Relaxed structures from a DFT study of an O vacancy in amorphous In-Zn oxide (In:Zn = 1:1)

They can include metastable forms and reference structures, such as a clean host or a free molecule. Learned potentials proposed many of the starting structures, and made any amorphous part.

A periodic cell (In36O89Zn36, charge +2), relaxed in r2SCAN:
161
Lattice="12.7562 0 0 0 12.7562 0 0 0 12.7562" pbc="T T T"
O 0.516 6.917 0.065
In 8.419 6.057 0.167
In 8.984 0.85 0.324
In 4.739 7.652 0.266
O 10.904 12.349 0.302
O 6.851 1.589 0.581
O 2.121 3.732 0.61
O 6.903 7.346 0.815
O 3.882 11.142 0.808
O 3.509 1.076 0.932
Zn 4.099 4.328 0.959
O 10.39 6.2 0.987
In 5.477 12.7 0.956
O 3.685 6.123 1.234
In 11.058 10.388 1.161
In 2.055 12.282 1.197
O 10.374 2.123 1.285
In 10.818 4.153 1.266
O 9.132 9.519 1.303
O 0.506 10.651 1.309
O 6.571 10.864 1.32
O 8.19 4.42 1.481
Zn 11.804 0.771 1.563
Zn 6.876 3.044 1.868
O 0.842 1.263 1.957
In 0.177 6.786 2.208
O 8.633 0.23 2.255
O 4.845 8.294 2.311
O 11.734 8.492 2.325
Zn 4.924 10.2 2.32
O 5.009 3.385 2.447
O 12.667 4.668 2.394
In 1.556 3.348 2.547
Zn 3.998 1.746 2.736
In 8.239 11.02 2.671
O 1.793 7.965 2.784
In 6.696 7.445 2.968
O 5.111 0.208 3.136
In 0.922 9.77 3.128
In 3.461 6.844 3.211
In 9.811 8.529 3.254
O 10.333 10.627 3.255
In 9.726 1.642 3.417
O 10.308 3.753 3.405
Zn 8.655 4.815 3.367
O 8.67 6.762 3.38
O 2.031 11.695 3.364
O 11.491 0.397 3.594
O 7.618 2.396 3.618
O 7.635 9.219 3.611
O 2.649 4.744 3.916
Zn 6.752 0.624 4.047
O 2.539 1.997 4.017
O 5.362 6.087 4.035
In 0.783 0.703 4.101
Zn 4.656 4.27 4.123
O 4.763 10.24 4.33
Zn 3.782 11.923 4.315
In 11.869 4.563 4.49
O 12.748 6.463 4.522
O 7.68 11.784 4.647
Zn 11.273 11.442 4.713
O 12.662 9.718 4.915
O 0.174 2.765 5.007
O 8.409 4.874 5.362
Zn 8.679 6.812 5.443
O 3.275 7.529 5.372
In 6.722 9.939 5.369
Zn 11.936 7.957 5.54
O 10.03 8.258 5.492
O 9.545 1.586 5.603
In 7.817 2.913 5.641
In 2.23 3.392 5.728
Zn 5.099 6.881 5.848
O 6.894 7.752 5.78
O 4.524 3.403 5.937
Zn 1.603 6.679 5.867
Zn 3.818 9.343 5.885
O 0.48 12.387 5.896
O 6.735 1.143 6.085
O 3.691 12.69 6.1
Zn 4.819 1.454 6.307
Zn 11.333 2.255 6.258
Zn 1.011 10.46 6.267
O 11.083 4.265 6.468
O 10.505 11.414 6.507
In 8.599 12.475 6.473
O 1.688 5.051 6.911
Zn 1.973 0.324 6.968
Zn 9.814 9.557 7.012
O 5.37 9.877 7.042
O 8.074 10.411 6.999
O 2.709 10.353 7.096
O 12.687 7.144 7.209
Zn 9.359 4.51 7.43
Zn 12.448 5.214 7.448
O 2.071 2.226 7.517
Zn 7.235 6.983 7.538
O 7.305 3.534 7.59
In 5.373 4.257 7.742
O 5.404 6.307 7.734
O 11.492 1.288 7.882
O 8.988 6.325 7.87
O 0.107 10.009 7.977
In 4.424 11.556 7.995
In 11.968 11.924 7.981
O 4.898 0.946 8.297
Zn 6.783 1.662 8.389
Zn 6.949 9.833 8.405
O 8.28 0.393 8.499
O 1.057 12.724 8.692
Zn 1.98 4.749 8.844
In 12.123 8.24 8.898
O 10.148 8.999 8.944
Zn 2.102 9.652 8.861
Zn 3.517 2.052 9.026
O 3.819 3.999 9.036
O 0.048 4.111 9.041
In 0.442 2.013 9.096
O 9.719 3.404 9.134
O 3.287 8.083 9.161
O 7.184 8.066 9.199
O 5.954 11.061 9.448
In 10.043 1.242 9.502
In 5.211 7.734 9.649
In 9.143 7.164 9.784
O 3.225 11.107 9.809
O 10.975 11.95 9.874
O 6.437 2.794 9.972
Zn 8.014 3.752 10.113
O 11.266 6.605 10.161
O 0.879 8.715 10.273
Zn 2.059 12.542 10.341
In 11.138 4.364 10.371
In 7.353 12.256 10.409
O 2.272 1.749 10.489
Zn 10.181 10.294 10.549
O 11.777 1.778 10.664
O 2.063 5.316 10.734
Zn 4.056 4.682 10.862
In 2.367 7.337 10.937
O 8.8 5.222 10.993
O 8.622 1.079 11.098
O 4.598 6.495 11.197
O 8.461 10.752 11.299
Zn 12.003 12.731 11.44
In 4.461 10.704 11.46
O 5.703 9.035 11.64
O 5.564 12.661 11.583
Zn 5.948 2.045 11.653
O 9.098 7.835 11.758
O 1.087 11.966 11.909
O 11.535 9.493 11.995
O 4.554 3.341 12.104
In 0.942 9.797 12.123
O 11.898 4.321 12.235
In 11.269 7.36 12.211
O 2.924 8.944 12.177
Zn 2.848 2.257 12.26
Zn 0.959 4.961 12.363
In 7.651 9.299 12.582

A periodic cell (In36O89Zn36, charge +2), relaxed in HSE06:
161
Lattice="12.7562 0 0 0 12.7562 0 0 0 12.7562" pbc="T T T"
In 8.304 6.019 0.117
O 0.437 6.888 0.145
In 4.753 7.689 0.228
In 8.98 0.844 0.341
O 10.914 12.336 0.328
O 6.84 1.592 0.606
O 2.14 3.755 0.654
O 6.907 7.413 0.786
O 3.89 11.144 0.783
O 3.496 1.057 0.923
O 10.278 6.043 0.863
Zn 4.11 4.35 0.965
In 5.475 12.707 0.956
In 10.912 4.117 1.236
O 3.729 6.161 1.218
In 11.069 10.371 1.174
In 2.056 12.262 1.182
O 10.357 2.135 1.272
O 9.134 9.566 1.323
O 0.517 10.604 1.325
O 6.592 10.912 1.34
O 7.922 4.535 1.541
Zn 11.783 0.768 1.591
Zn 6.8 3.036 1.914
O 0.838 1.254 1.954
O 8.66 0.236 2.263
In 0.18 6.787 2.259
O 4.904 8.343 2.261
O 11.677 8.431 2.299
Zn 4.97 10.24 2.325
O 12.669 4.659 2.417
O 4.922 3.39 2.486
In 1.547 3.361 2.566
Zn 3.972 1.723 2.727
In 8.26 11.038 2.685
In 6.755 7.464 2.919
O 1.783 7.947 2.865
O 5.109 0.214 3.139
In 3.563 6.961 3.141
In 0.954 9.78 3.148
Zn 8.636 4.851 3.329
In 9.83 8.57 3.318
O 10.369 10.641 3.27
O 2.037 11.698 3.342
In 9.705 1.663 3.418
O 10.285 3.765 3.358
O 8.705 6.803 3.387
O 11.478 0.437 3.609
O 7.606 2.388 3.643
O 7.642 9.242 3.615
O 2.508 2.04 3.998
O 2.584 4.832 4.016
O 5.406 6.108 3.971
Zn 6.744 0.631 4.075
In 0.778 0.703 4.077
Zn 4.603 4.328 4.134
O 4.768 10.236 4.328
Zn 3.787 11.912 4.316
In 11.817 4.518 4.496
O 12.719 6.404 4.529
Zn 11.295 11.463 4.738
O 7.686 11.8 4.661
O 12.694 9.668 4.91
O 0.164 2.755 5.01
O 8.434 4.871 5.345
O 3.357 7.525 5.3
Zn 1.789 6.354 5.425
Zn 8.7 6.819 5.447
In 6.727 9.947 5.366
O 10.07 8.258 5.5
O 9.539 1.585 5.601
Zn 11.992 7.912 5.62
In 7.84 2.929 5.656
In 2.207 3.328 5.763
Zn 5.16 6.887 5.801
O 6.928 7.772 5.789
O 4.498 3.407 5.934
Zn 3.814 9.335 5.903
O 0.475 12.375 5.85
O 6.739 1.179 6.113
O 3.68 12.698 6.08
Zn 4.812 1.452 6.308
Zn 11.332 2.216 6.271
Zn 0.971 10.443 6.297
O 11.09 4.225 6.479
O 10.521 11.417 6.53
In 8.62 12.473 6.482
O 1.695 5.045 6.864
Zn 1.96 0.272 6.96
Zn 9.821 9.539 7.026
O 5.375 9.912 7.027
O 8.091 10.42 6.979
O 2.701 10.372 7.09
O 12.508 7.114 7.315
Zn 12.482 5.217 7.411
O 2.073 2.179 7.524
Zn 9.405 4.554 7.455
Zn 7.231 6.987 7.547
O 7.306 3.557 7.608
In 5.368 4.265 7.703
O 5.409 6.296 7.697
O 11.489 1.267 7.907
O 8.985 6.349 7.873
O 0.09 9.995 8.01
In 4.424 11.556 7.994
In 11.943 11.898 8.035
O 4.874 0.925 8.278
Zn 6.775 1.626 8.358
Zn 6.958 9.873 8.387
O 8.317 0.406 8.498
O 1.049 12.689 8.692
Zn 2.015 4.756 8.812
Zn 2.092 9.663 8.854
Zn 3.533 2.048 9.045
O 3.842 3.996 9.022
O 0.122 4.067 8.993
In 12.085 8.217 8.963
O 10.136 8.988 8.983
In 0.466 1.969 9.087
O 3.341 8.136 9.149
O 9.753 3.464 9.228
O 7.179 8.108 9.175
O 5.976 11.114 9.422
In 10.049 1.262 9.53
In 5.245 7.765 9.658
In 9.096 7.151 9.813
O 3.244 11.112 9.816
O 10.962 11.943 9.903
O 6.453 2.698 9.966
Zn 7.952 3.803 10.007
O 11.206 6.538 10.24
O 0.881 8.687 10.279
In 11.3 4.325 10.351
In 7.366 12.268 10.421
Zn 2.046 12.52 10.355
O 2.282 1.725 10.498
O 11.807 1.761 10.647
Zn 10.163 10.277 10.572
O 2.075 5.353 10.716
Zn 4.079 4.701 10.844
O 8.334 5.402 10.894
In 2.421 7.358 10.87
O 8.654 1.038 11.123
O 4.607 6.521 11.172
O 8.442 10.751 11.3
In 4.491 10.741 11.45
Zn 11.994 12.71 11.458
O 5.705 9.071 11.624
O 5.587 12.65 11.597
Zn 5.96 2.065 11.674
O 9.112 7.859 11.78
O 1.085 11.921 11.923
O 11.548 9.469 12.021
O 4.547 3.363 12.099
In 0.939 9.75 12.141
O 11.996 4.228 12.222
O 2.904 8.9 12.191
Zn 2.847 2.276 12.274
In 11.21 7.348 12.266
Zn 1.005 5.013 12.385
In 7.676 9.308 12.591

A periodic cell (In36O89Zn36, charge +2), relaxed in r2SCAN:
161
Lattice="12.7562 0 0 0 12.7562 0 0 0 12.7562" pbc="T T T"
O 0.527 6.926 0.1
In 8.432 6.062 0.182
In 4.784 7.672 0.247
In 8.989 0.861 0.336
O 10.919 12.365 0.322
O 6.85 1.616 0.601
O 2.141 3.762 0.648
O 6.93 7.363 0.82
O 3.899 11.163 0.824
O 3.518 1.095 0.955
Zn 4.118 4.351 0.974
O 10.404 6.191 1.001
In 5.49 12.722 0.97
O 3.717 6.154 1.223
In 11.072 10.409 1.183
In 2.07 12.296 1.22
O 10.378 2.134 1.294
In 10.845 4.153 1.278
O 9.152 9.535 1.333
O 0.526 10.662 1.333
O 6.592 10.891 1.338
O 8.157 4.447 1.509
Zn 11.814 0.79 1.582
Zn 6.86 3.062 1.901
O 0.854 1.28 1.977
In 0.186 6.789 2.232
O 8.642 0.239 2.265
O 4.903 8.335 2.29
O 11.758 8.505 2.338
Zn 4.949 10.238 2.341
O 12.673 4.669 2.424
O 4.986 3.416 2.487
In 1.561 3.369 2.579
In 8.259 11.033 2.694
Zn 4.011 1.756 2.759
O 1.798 7.958 2.85
In 6.752 7.464 2.965
O 5.114 0.215 3.158
In 3.545 6.925 3.171
In 0.922 9.775 3.153
In 9.854 8.556 3.305
O 10.362 10.649 3.282
In 9.726 1.647 3.43
O 10.303 3.755 3.411
Zn 8.658 4.837 3.373
O 8.718 6.785 3.394
O 2.04 11.709 3.387
O 11.498 0.414 3.611
O 7.613 2.393 3.636
O 7.66 9.237 3.636
O 2.546 2.043 4.028
O 2.613 4.838 4.02
O 5.41 6.098 4.008
Zn 6.75 0.63 4.077
In 0.791 0.712 4.118
Zn 4.638 4.31 4.162
O 4.773 10.242 4.349
Zn 3.789 11.921 4.342
In 11.85 4.545 4.517
O 12.738 6.447 4.535
Zn 11.295 11.461 4.747
O 7.69 11.797 4.668
O 12.675 9.704 4.944
O 0.18 2.758 5.031
O 3.35 7.521 5.338
O 8.41 4.89 5.36
In 6.732 9.947 5.389
Zn 1.752 6.418 5.512
Zn 8.719 6.819 5.461
O 10.066 8.262 5.516
O 9.55 1.587 5.618
Zn 11.992 7.942 5.627
In 7.831 2.928 5.653
In 2.231 3.355 5.783
Zn 5.155 6.879 5.835
O 6.931 7.761 5.796
Zn 3.825 9.326 5.918
O 0.487 12.387 5.908
O 4.528 3.418 5.964
O 6.745 1.159 6.112
O 3.697 12.71 6.114
Zn 4.831 1.467 6.331
Zn 11.338 2.242 6.283
Zn 1.017 10.453 6.291
O 11.08 4.244 6.49
O 10.52 11.419 6.535
In 8.614 12.481 6.495
O 1.673 5.059 6.895
Zn 1.979 0.302 6.999
Zn 9.829 9.554 7.034
O 8.089 10.419 7.015
O 5.381 9.878 7.063
O 2.724 10.37 7.107
O 12.543 7.131 7.302
Zn 9.376 4.508 7.469
Zn 12.444 5.236 7.459
O 2.08 2.207 7.555
O 7.329 3.546 7.604
Zn 7.264 6.988 7.55
O 5.427 6.312 7.736
In 5.394 4.262 7.773
O 11.503 1.287 7.91
O 9.003 6.321 7.904
O 0.127 10.015 8.012
In 4.439 11.564 8.012
In 11.975 11.923 8.015
O 4.908 0.956 8.318
Zn 6.797 1.671 8.399
Zn 6.97 9.845 8.425
O 8.295 0.406 8.52
O 1.065 12.726 8.723
Zn 1.981 4.787 8.839
Zn 2.102 9.668 8.874
O 3.815 4.016 9.041
In 12.114 8.255 8.956
O 10.139 9.021 8.984
In 0.454 2.02 9.123
Zn 3.532 2.063 9.057
O 0.065 4.118 9.051
O 9.736 3.414 9.173
O 3.296 8.108 9.174
O 7.198 8.076 9.209
In 10.057 1.254 9.53
O 5.972 11.077 9.46
In 5.22 7.736 9.624
In 9.15 7.172 9.813
O 3.24 11.119 9.824
O 10.983 11.961 9.905
O 6.434 2.818 9.976
Zn 8.024 3.757 10.137
O 11.266 6.613 10.223
O 0.89 8.728 10.308
In 11.165 4.384 10.393
In 7.362 12.275 10.427
Zn 2.078 12.554 10.367
O 2.287 1.76 10.519
Zn 10.184 10.31 10.579
O 11.794 1.782 10.689
O 2.073 5.339 10.743
Zn 4.061 4.697 10.867
In 2.39 7.358 10.949
O 8.795 5.235 11.015
O 8.619 1.112 11.114
O 4.623 6.509 11.189
O 8.477 10.793 11.342
In 4.477 10.718 11.475
Zn 12.021 12.739 11.463
O 5.732 9.061 11.645
O 5.572 12.683 11.595
Zn 5.955 2.067 11.665
O 9.109 7.855 11.784
O 1.104 11.977 11.933
O 11.549 9.511 12.021
O 4.56 3.365 12.118
In 0.96 9.81 12.148
O 2.947 8.958 12.197
Zn 2.855 2.279 12.29
O 11.934 4.307 12.254
In 11.277 7.384 12.252
Zn 0.98 4.982 12.379
In 7.674 9.322 12.605

A periodic cell (In36O89Zn36, charge +2), relaxed in HSE06:
161
Lattice="12.7562 0 0 0 12.7562 0 0 0 12.7562" pbc="T T T"
In 8.317 6.031 0.136
O 0.451 6.899 0.164
In 4.768 7.699 0.246
O 10.928 12.347 0.346
In 8.993 0.854 0.359
O 6.853 1.602 0.623
O 2.154 3.766 0.673
O 6.92 7.425 0.806
O 3.903 11.155 0.802
O 3.509 1.068 0.942
O 10.292 6.053 0.88
Zn 4.124 4.361 0.984
In 5.489 12.718 0.974
O 3.742 6.172 1.236
In 11.082 10.382 1.192
In 2.07 12.272 1.201
O 10.37 2.146 1.289
In 10.925 4.128 1.254
O 9.147 9.577 1.342
O 0.53 10.615 1.344
O 6.605 10.923 1.359
Zn 11.797 0.779 1.609
O 7.936 4.545 1.557
Zn 6.813 3.046 1.931
O 0.852 1.265 1.973
O 8.674 0.246 2.28
In 0.193 6.797 2.278
O 4.916 8.354 2.279
O 11.691 8.442 2.318
Zn 4.982 10.251 2.344
O 12.683 4.669 2.436
O 4.936 3.4 2.505
In 1.56 3.372 2.584
Zn 3.985 1.733 2.746
In 8.273 11.048 2.703
In 6.767 7.476 2.938
O 1.796 7.957 2.884
O 5.122 0.224 3.158
In 3.575 6.971 3.16
In 0.966 9.79 3.166
Zn 8.647 4.863 3.344
In 9.844 8.581 3.337
O 10.383 10.652 3.289
In 9.718 1.673 3.435
O 10.297 3.775 3.375
O 8.718 6.814 3.403
O 2.05 11.708 3.36
O 11.491 0.448 3.627
O 7.655 9.254 3.635
O 7.619 2.396 3.66
O 2.521 2.051 4.017
O 2.598 4.843 4.035
O 5.418 6.12 3.989
Zn 6.756 0.64 4.093
In 0.791 0.713 4.096
Zn 4.616 4.339 4.153
O 4.78 10.246 4.348
Zn 3.799 11.922 4.335
In 11.829 4.528 4.515
O 12.731 6.414 4.547
O 7.699 11.811 4.68
Zn 11.308 11.474 4.757
O 12.706 9.678 4.929
O 0.176 2.765 5.03
O 3.37 7.535 5.32
O 8.439 4.882 5.356
Zn 1.801 6.364 5.444
In 6.739 9.958 5.385
Zn 8.712 6.828 5.464
O 10.082 8.267 5.519
O 9.552 1.595 5.618
Zn 12.004 7.922 5.638
In 7.853 2.94 5.672
In 2.22 3.339 5.781
Zn 5.173 6.896 5.821
O 6.941 7.783 5.807
Zn 3.827 9.345 5.922
O 0.488 12.385 5.869
O 4.513 3.419 5.954
O 6.753 1.191 6.132
O 3.694 12.709 6.098
Zn 4.826 1.464 6.327
Zn 11.344 2.227 6.29
Zn 0.984 10.453 6.316
O 11.098 4.235 6.497
O 10.534 11.427 6.549
In 8.634 12.483 6.5
O 1.706 5.055 6.882
Zn 1.974 0.282 6.978
Zn 9.834 9.55 7.044
O 5.388 9.922 7.046
O 8.104 10.43 6.997
O 2.714 10.384 7.108
O 12.519 7.123 7.334
Zn 12.491 5.226 7.429
O 2.087 2.189 7.542
Zn 9.414 4.56 7.481
O 7.325 3.568 7.625
Zn 7.246 6.998 7.565
In 5.386 4.274 7.724
O 5.424 6.306 7.717
O 11.502 1.277 7.925
O 9 6.359 7.891
O 0.103 10.005 8.029
In 4.438 11.567 8.013
In 11.957 11.908 8.054
O 4.888 0.936 8.297
Zn 6.79 1.637 8.375
Zn 6.971 9.883 8.406
O 8.331 0.416 8.517
O 1.063 12.699 8.71
Zn 2.028 4.767 8.829
Zn 2.106 9.674 8.873
O 3.855 4.007 9.039
O 0.135 4.077 9.01
In 12.098 8.227 8.982
O 10.149 8.998 9.001
In 0.48 1.979 9.105
Zn 3.546 2.059 9.063
O 3.355 8.147 9.167
O 7.192 8.118 9.193
O 9.767 3.473 9.252
O 5.99 11.125 9.441
In 10.063 1.272 9.549
In 5.259 7.771 9.675
In 9.109 7.16 9.832
O 3.258 11.122 9.834
O 10.976 11.953 9.922
O 6.466 2.709 9.983
Zn 7.966 3.811 10.032
O 11.219 6.547 10.259
O 0.894 8.697 10.298
In 11.316 4.334 10.371
In 7.379 12.278 10.439
Zn 2.061 12.531 10.374
O 2.296 1.735 10.516
Zn 10.177 10.288 10.591
O 11.822 1.772 10.665
O 2.087 5.364 10.734
Zn 4.09 4.711 10.862
O 8.344 5.415 10.913
In 2.435 7.369 10.888
O 8.666 1.051 11.141
O 4.62 6.531 11.191
O 8.456 10.763 11.319
In 4.504 10.75 11.469
Zn 12.008 12.72 11.476
O 5.719 9.081 11.643
O 5.599 12.66 11.615
Zn 5.972 2.074 11.691
O 9.126 7.87 11.798
O 1.099 11.932 11.941
O 11.562 9.48 12.039
O 4.561 3.373 12.117
O 12.011 4.238 12.243
O 2.918 8.911 12.208
In 0.953 9.761 12.159
Zn 2.861 2.287 12.293
In 11.223 7.358 12.284
Zn 1.02 5.025 12.405
In 7.69 9.319 12.609

A periodic cell (In36O89Zn36, charge +2), relaxed in r2SCAN:
161
Lattice="12.7562 0 0 0 12.7562 0 0 0 12.7562" pbc="T T T"
In 8.185 6.008 0.058
O 0.457 6.932 0.124
In 4.723 7.721 0.235
In 8.962 0.823 0.305
O 10.912 12.362 0.303
O 6.829 1.617 0.572
O 2.176 3.789 0.647
O 10.17 5.883 0.692
O 6.864 7.464 0.777
O 3.86 11.168 0.787
O 3.498 1.106 0.919
In 5.456 12.736 0.938
Zn 4.148 4.378 0.962
In 2.038 12.323 1.149
In 10.979 4.084 1.211
O 3.684 6.172 1.212
In 11.067 10.402 1.169
O 10.337 2.126 1.252
O 9.101 9.637 1.294
O 6.548 10.923 1.323
O 0.515 10.598 1.368
Zn 11.792 0.789 1.557
O 7.676 4.65 1.573
O 0.831 1.306 1.948
Zn 6.753 3.026 1.9
O 11.451 8.249 1.968
O 8.636 0.242 2.244
In 0.201 6.844 2.259
O 4.865 8.348 2.29
Zn 4.944 10.248 2.318
O 12.681 4.704 2.427
O 4.889 3.403 2.508
In 1.584 3.421 2.57
Zn 3.948 1.737 2.74
In 8.23 11.05 2.673
In 6.733 7.439 2.915
O 1.798 8.008 2.86
O 5.114 0.246 3.136
In 3.542 6.926 3.168
In 1.171 9.903 3.2
O 10.259 3.791 3.317
Zn 8.586 4.855 3.266
In 9.796 8.568 3.267
O 10.394 10.613 3.259
O 2.095 11.807 3.339
In 9.698 1.672 3.392
O 8.705 6.803 3.356
O 11.47 0.431 3.576
O 7.593 2.398 3.62
O 7.619 9.247 3.594
O 2.508 2.071 4.026
O 2.594 4.875 4.026
O 5.393 6.11 4.005
Zn 6.739 0.661 4.074
In 0.753 0.767 4.089
Zn 4.642 4.322 4.176
O 4.736 10.249 4.322
Zn 3.835 11.961 4.327
In 11.78 4.566 4.484
O 12.708 6.465 4.515
Zn 11.313 11.46 4.71
O 7.662 11.82 4.651
O 12.704 9.677 4.842
O 0.138 2.791 5.017
O 8.375 4.908 5.261
O 3.339 7.534 5.33
Zn 8.712 6.816 5.432
In 6.715 9.945 5.358
Zn 1.748 6.415 5.468
O 10.058 8.279 5.477
O 9.547 1.599 5.581
In 7.856 2.97 5.639
Zn 11.974 7.954 5.627
In 2.215 3.367 5.778
Zn 5.149 6.886 5.836
O 6.92 7.775 5.777
O 0.463 12.374 5.84
Zn 3.801 9.339 5.908
O 4.527 3.444 5.978
O 6.742 1.222 6.132
O 3.684 12.731 6.083
Zn 4.804 1.494 6.313
Zn 11.323 2.25 6.261
Zn 0.948 10.431 6.281
O 11.04 4.254 6.475
O 10.522 11.412 6.496
In 8.63 12.486 6.462
O 1.662 5.078 6.869
Zn 1.952 0.274 6.953
Zn 9.815 9.542 7.022
O 5.359 9.913 7.023
O 8.087 10.432 6.971
O 2.677 10.395 7.073
O 12.5 7.136 7.31
Zn 12.437 5.24 7.413
O 2.073 2.185 7.522
Zn 9.397 4.555 7.533
Zn 7.269 7.003 7.532
O 7.418 3.606 7.626
O 5.444 6.305 7.731
In 5.436 4.256 7.797
O 9.037 6.389 7.841
O 11.475 1.298 7.891
O 0.064 9.994 7.983
In 4.408 11.577 7.985
In 11.93 11.915 8.015
O 4.876 0.943 8.282
Zn 6.784 1.627 8.321
Zn 6.951 9.89 8.379
O 8.32 0.42 8.485
O 1.04 12.699 8.684
Zn 2.001 4.794 8.804
Zn 2.074 9.678 8.839
Zn 3.534 2.063 9.048
O 3.815 4.016 9.023
O 0.109 4.098 8.98
In 12.064 8.224 8.992
O 10.116 9.025 8.98
In 0.462 1.996 9.079
O 3.34 8.157 9.115
O 7.198 8.139 9.155
O 9.766 3.514 9.298
O 5.956 11.117 9.417
In 10.047 1.3 9.533
In 5.255 7.759 9.637
In 9.091 7.183 9.819
O 3.212 11.127 9.794
O 6.381 2.755 9.887
O 10.945 11.974 9.892
Zn 7.926 3.821 9.975
O 11.19 6.576 10.298
O 0.891 8.728 10.266
In 11.344 4.382 10.406
In 7.344 12.301 10.389
Zn 2.036 12.541 10.352
O 2.28 1.743 10.499
Zn 10.153 10.312 10.575
O 11.814 1.771 10.654
O 2.067 5.364 10.703
Zn 4.064 4.718 10.847
O 8.121 5.486 10.804
In 2.422 7.38 10.852
O 8.596 1.128 11.092
O 4.58 6.54 11.175
O 8.448 10.833 11.325
In 4.459 10.75 11.436
Zn 12 12.722 11.439
Zn 5.956 2.079 11.621
O 5.693 9.087 11.592
O 5.549 12.696 11.564
O 9.077 7.891 11.797
O 1.074 11.939 11.925
O 11.532 9.535 11.984
O 4.57 3.385 12.095
O 12.13 4.15 12.241
O 2.918 8.938 12.181
In 0.928 9.748 12.159
Zn 2.85 2.316 12.26
Zn 1.057 5.073 12.408
In 11.145 7.429 12.41
In 7.641 9.348 12.574

A periodic cell (In36O89Zn36, charge +2), relaxed in r2SCAN:
161
Lattice="12.7562 0 0 0 12.7562 0 0 0 12.7562" pbc="T T T"
In 8.189 6.015 0.08
O 0.45 6.931 0.113
In 8.959 0.829 0.313
In 4.687 7.703 0.279
O 10.902 12.361 0.302
O 6.83 1.593 0.573
O 2.155 3.768 0.625
O 10.174 5.925 0.735
O 6.841 7.45 0.806
O 3.846 11.157 0.795
O 3.489 1.098 0.919
In 5.445 12.721 0.946
Zn 4.127 4.364 0.968
In 2.026 12.321 1.15
In 10.951 4.099 1.224
O 3.656 6.148 1.249
In 11.054 10.399 1.17
O 10.332 2.131 1.262
O 9.085 9.63 1.29
O 6.53 10.902 1.327
O 0.5 10.607 1.362
Zn 11.782 0.789 1.557
O 7.738 4.604 1.563
O 0.82 1.302 1.946
Zn 6.769 3.01 1.891
O 11.452 8.265 1.986
O 8.636 0.24 2.252
In 0.193 6.847 2.26
O 4.806 8.317 2.337
Zn 4.922 10.218 2.32
O 12.678 4.71 2.417
O 4.914 3.379 2.487
In 1.579 3.405 2.555
Zn 3.938 1.734 2.742
In 8.214 11.048 2.674
O 1.792 8.018 2.827
In 6.677 7.439 2.951
O 5.11 0.244 3.136
In 3.458 6.856 3.233
In 9.76 8.553 3.24
In 1.16 9.901 3.189
O 10.268 3.795 3.337
Zn 8.591 4.85 3.282
O 10.367 10.602 3.259
O 2.085 11.801 3.341
In 9.697 1.675 3.402
O 8.657 6.797 3.371
O 11.465 0.423 3.578
O 7.593 2.394 3.625
O 7.596 9.245 3.595
O 2.632 4.787 3.949
O 2.503 2.036 4.034
Zn 6.734 0.657 4.073
In 0.746 0.766 4.094
O 5.346 6.107 4.055
Zn 4.657 4.29 4.155
O 4.73 10.258 4.327
Zn 3.824 11.969 4.323
In 11.803 4.588 4.481
O 12.711 6.49 4.524
Zn 11.292 11.455 4.702
O 7.659 11.817 4.654
O 12.697 9.698 4.84
O 0.135 2.804 5.014
O 8.381 4.901 5.286
Zn 8.674 6.82 5.438
O 3.265 7.55 5.39
In 6.708 9.951 5.365
O 10.02 8.285 5.481
O 9.541 1.607 5.59
In 7.836 2.962 5.644
Zn 11.917 7.983 5.562
In 2.218 3.418 5.741
O 6.884 7.778 5.785
Zn 1.591 6.702 5.863
Zn 5.097 6.894 5.872
Zn 3.803 9.362 5.899
O 0.459 12.382 5.851
O 4.532 3.438 5.971
O 6.731 1.211 6.131
O 3.678 12.721 6.09
Zn 4.792 1.491 6.312
Zn 11.319 2.27 6.259
Zn 0.953 10.449 6.276
O 11.045 4.282 6.476
O 10.509 11.416 6.491
In 8.618 12.49 6.466
Zn 1.948 0.311 6.943
O 1.681 5.079 6.906
Zn 9.8 9.555 7.027
O 5.352 9.923 7.027
O 8.072 10.436 6.985
O 2.671 10.383 7.085
O 12.663 7.157 7.228
Zn 12.443 5.223 7.421
O 2.065 2.217 7.505
Zn 9.373 4.559 7.505
Zn 7.245 7.012 7.541
O 7.394 3.6 7.63
In 5.418 4.259 7.785
O 5.424 6.309 7.751
O 9.018 6.393 7.837
O 11.469 1.304 7.884
O 0.051 9.994 7.965
In 4.396 11.579 7.992
In 11.929 11.922 8
O 4.867 0.943 8.284
Zn 6.771 1.626 8.331
Zn 6.934 9.884 8.389
O 8.307 0.417 8.487
O 1.039 12.709 8.673
Zn 2.004 4.765 8.83
Zn 2.084 9.666 8.848
In 12.083 8.217 8.946
Zn 3.52 2.061 9.038
O 3.825 4.007 9.041
O 0.095 4.102 8.992
O 10.131 9.007 8.963
In 0.452 1.999 9.072
O 3.331 8.134 9.133
O 7.186 8.134 9.171
O 9.75 3.505 9.269
O 5.938 11.107 9.431
In 10.036 1.294 9.524
In 5.246 7.756 9.68
In 9.09 7.18 9.815
O 3.201 11.121 9.802
O 6.39 2.739 9.907
O 10.944 11.967 9.881
Zn 7.922 3.816 9.983
O 11.201 6.579 10.251
O 0.881 8.722 10.253
Zn 2.023 12.539 10.346
In 11.309 4.372 10.397
In 7.336 12.289 10.396
O 2.27 1.741 10.491
O 11.801 1.772 10.647
Zn 10.154 10.304 10.563
O 2.061 5.349 10.717
O 8.183 5.462 10.828
Zn 4.062 4.709 10.863
In 2.399 7.366 10.872
O 8.603 1.102 11.095
O 4.569 6.528 11.21
O 8.434 10.792 11.296
In 4.448 10.742 11.444
Zn 11.986 12.723 11.434
Zn 5.95 2.067 11.633
O 5.668 9.067 11.615
O 5.54 12.681 11.573
O 9.07 7.881 11.795
O 1.061 11.941 11.919
O 11.521 9.531 11.982
O 4.567 3.372 12.105
O 12.08 4.177 12.239
O 2.897 8.932 12.188
In 0.915 9.753 12.152
Zn 2.846 2.301 12.252
Zn 1.03 5.056 12.409
In 11.149 7.423 12.389
In 7.623 9.333 12.576
